Relaxed surfaces of Nd4O5Se (P-3m1)

Miller indices refer to the conventional cell with roughly a = 3.9 Å, c = 13.0 Å. A slab's termination, or an adsorbate's site, needn't be the most stable one. Unless it was free, the lattice is the bulk crystal's, which may come from another functional.

A (01-12) slab (16 Nd, 20 O and 4 Se atoms), relaxed in r2SCAN+rVV10:
40
Lattice="3.9216 0 0 0 14.6154 0 0 0 26.6562" pbc="T T F"
O 1.961 10.145 7.92
O 0 2.188 8.145
Se 0 5.736 8.504
Nd 0 11.175 8.615
Nd 1.961 3.273 8.679
Nd 1.961 8.061 8.882
O 1.961 13.127 9.093
Nd 0 0.217 9.327
O 0 9.087 9.673
O 1.961 1.295 9.963
O 0 11.672 10.859
O 1.961 3.905 10.953
Nd 1.961 12.759 11.548
Nd 0 4.978 11.631
Se 1.961 7.304 11.753
O 0 14.598 11.817
Nd 0 9.608 11.967
Nd 1.961 1.837 12.169
O 1.961 10.676 12.712
O 0 2.892 12.815
O 1.961 13.302 13.841
O 0 5.517 13.944
Nd 0 14.357 14.487
Nd 1.961 6.586 14.689
O 1.961 1.596 14.839
Se 0 8.89 14.903
Nd 1.961 11.215 15.025
Nd 0 3.435 15.108
O 0 12.289 15.704
O 1.961 4.522 15.797
O 0 0.283 16.693
O 1.961 7.107 16.983
Nd 1.961 1.362 17.329
O 0 3.066 17.563
Nd 0 8.132 17.774
Nd 1.961 5.019 18.041
Nd 0 12.921 17.977
Se 1.961 10.457 18.152
O 1.961 14.006 18.511
O 0 6.049 18.736

A (01-11) slab (32 Nd, 40 O and 8 Se atoms), relaxed in r2SCAN+rVV10:
80
Lattice="7.8431 0 0 -1.9608 13.3794 0 0 0 28.6598" pbc="T T F"
O 1.926 3.876 8.011
O 5.918 3.868 8.011
O 0.003 0.35 8.33
Nd 3.924 4.721 8.707
Nd 1.762 1.711 8.77
Nd 6.083 1.705 8.775
Nd -0.003 4.899 8.784
Se 1.992 7.19 9.096
Se 5.849 7.187 9.094
O 3.922 2.218 9.436
O 0.081 11.563 9.483
O 3.839 11.579 9.491
O 0.001 2.76 9.663
Nd 0.013 9.329 9.988
Nd 3.908 9.345 9.996
Nd 5.888 12.42 10.265
Nd 1.954 12.411 10.435
O 5.885 10.125 10.937
O 3.922 4.76 11.013
O 1.957 10.159 11.036
O 1.887 0.921 11.138
O 5.959 0.933 11.146
O -0.001 4.938 11.175
Nd 3.924 2.499 11.784
Nd -0.003 2.586 11.927
Nd 1.987 5.736 12.013
Nd 5.856 5.741 12.014
Se 0.004 7.983 12.631
Se 3.917 7.977 12.646
O 2.005 3.474 12.721
O 5.838 3.481 12.723
O 1.96 12.516 12.717
O 5.883 12.467 12.674
Nd 5.885 10.204 13.286
Nd 1.958 10.205 13.355
Nd -0.041 13.372 13.611
Nd 3.963 13.369 13.61
O -0.002 1.715 14.33
O 3.923 1.733 14.33
O -0.01 11.089 14.268
O 3.932 11.083 14.264
O 1.971 5.739 14.392
O 5.872 5.745 14.396
Nd 2.002 3.456 15.049
Nd 5.841 3.459 15.05
Nd 0.003 6.623 15.305
Nd 3.919 6.624 15.374
O 0.001 4.311 15.943
O 3.966 13.347 15.937
O -0.044 13.353 15.939
O 3.92 4.36 15.986
Se 1.957 8.844 16.029
Se 5.887 8.851 16.014
Nd -0.026 11.092 16.646
Nd 3.948 11.086 16.646
Nd 3.924 0.862 16.733
Nd -0.002 0.95 16.876
O 2.035 2.527 17.521
O 5.806 2.515 17.513
O 1.961 11.89 17.485
O 0.003 6.668 17.624
O 5.882 12.068 17.647
O 3.919 6.703 17.723
Nd 0.006 4.416 18.224
Nd 3.916 4.407 18.395
Nd 1.948 7.498 18.672
Nd 5.896 7.483 18.663
O 3.921 0.688 18.997
O 0 1.231 19.223
O 5.965 5.249 19.168
O 1.879 5.265 19.177
Se -0.032 9.638 19.564
Se 3.955 9.641 19.565
Nd 2.159 1.737 19.89
Nd 5.682 1.743 19.885
Nd 1.963 11.929 19.875
Nd 5.879 12.106 19.953
O 3.919 3.098 20.33
O 0.035 12.951 20.648
O 3.886 12.96 20.649

A (0001) slab (4 Nd, 5 O and 1 Se atoms), relaxed in r2SCAN+rVV10 with the first 4 atoms held:
10
Lattice="3.9216 0 0 -1.9608 3.3962 0 0 0 26.696" pbc="T T F"
Nd 0 2.264 11.231
O 1.961 1.132 11.837
O 0 2.264 13.602
Nd 1.961 1.132 14.223
O 0 2.264 7.771
Nd 1.961 1.132 8.355
O 0 0 9.813
Se 0 0 16.272
Nd 0 2.264 18.321
O 1.961 1.132 18.925

A (01-13) slab (16 Nd, 20 O and 4 Se atoms), relaxed in r2SCAN+rVV10 with the first 17 atoms held:
40
Lattice="3.9216 0 0 -1.9608 16.4706 0 0 0 25.7536" pbc="T T F"
Se 1.961 7.185 10.805
O 1.961 10.681 10.934
Nd 0 4.877 11.181
O 1.961 13.468 11.621
O 0 0 12.139
Nd 1.961 1.826 12.142
Nd 0 14.644 12.136
O 0 3.002 12.657
Nd 1.961 11.594 13.097
O 0 5.79 13.344
Se 0 9.286 13.473
O 0 12.782 13.602
Nd 1.961 6.978 13.849
O 0 15.569 14.289
Nd 0 0.275 14.804
O 1.961 2.101 14.807
Nd 0 3.927 14.81
Se 0 4.939 7.872
Nd 1.961 7.183 7.998
O 0 1.485 8.116
O 0 8.348 8.23
Nd 1.961 2.639 8.497
O 0 11.533 9.031
Nd 1.961 12.607 9.519
O 0 14.599 9.627
Nd 1.961 16.234 9.613
O 1.961 0.95 10.076
Nd 0 9.603 10.246
O 1.961 3.702 10.639
O 1.961 5.098 15.311
Nd 0 13.743 15.774
O 1.961 7.9 15.941
O 1.961 14.827 16.108
Se 1.961 11.371 16.41
Nd 0 9.097 16.483
O 0 1.282 16.917
Nd 1.961 2.381 17.153
O 0 4.109 17.285
Nd 1.961 6.09 17.403
O 0 7.241 17.87
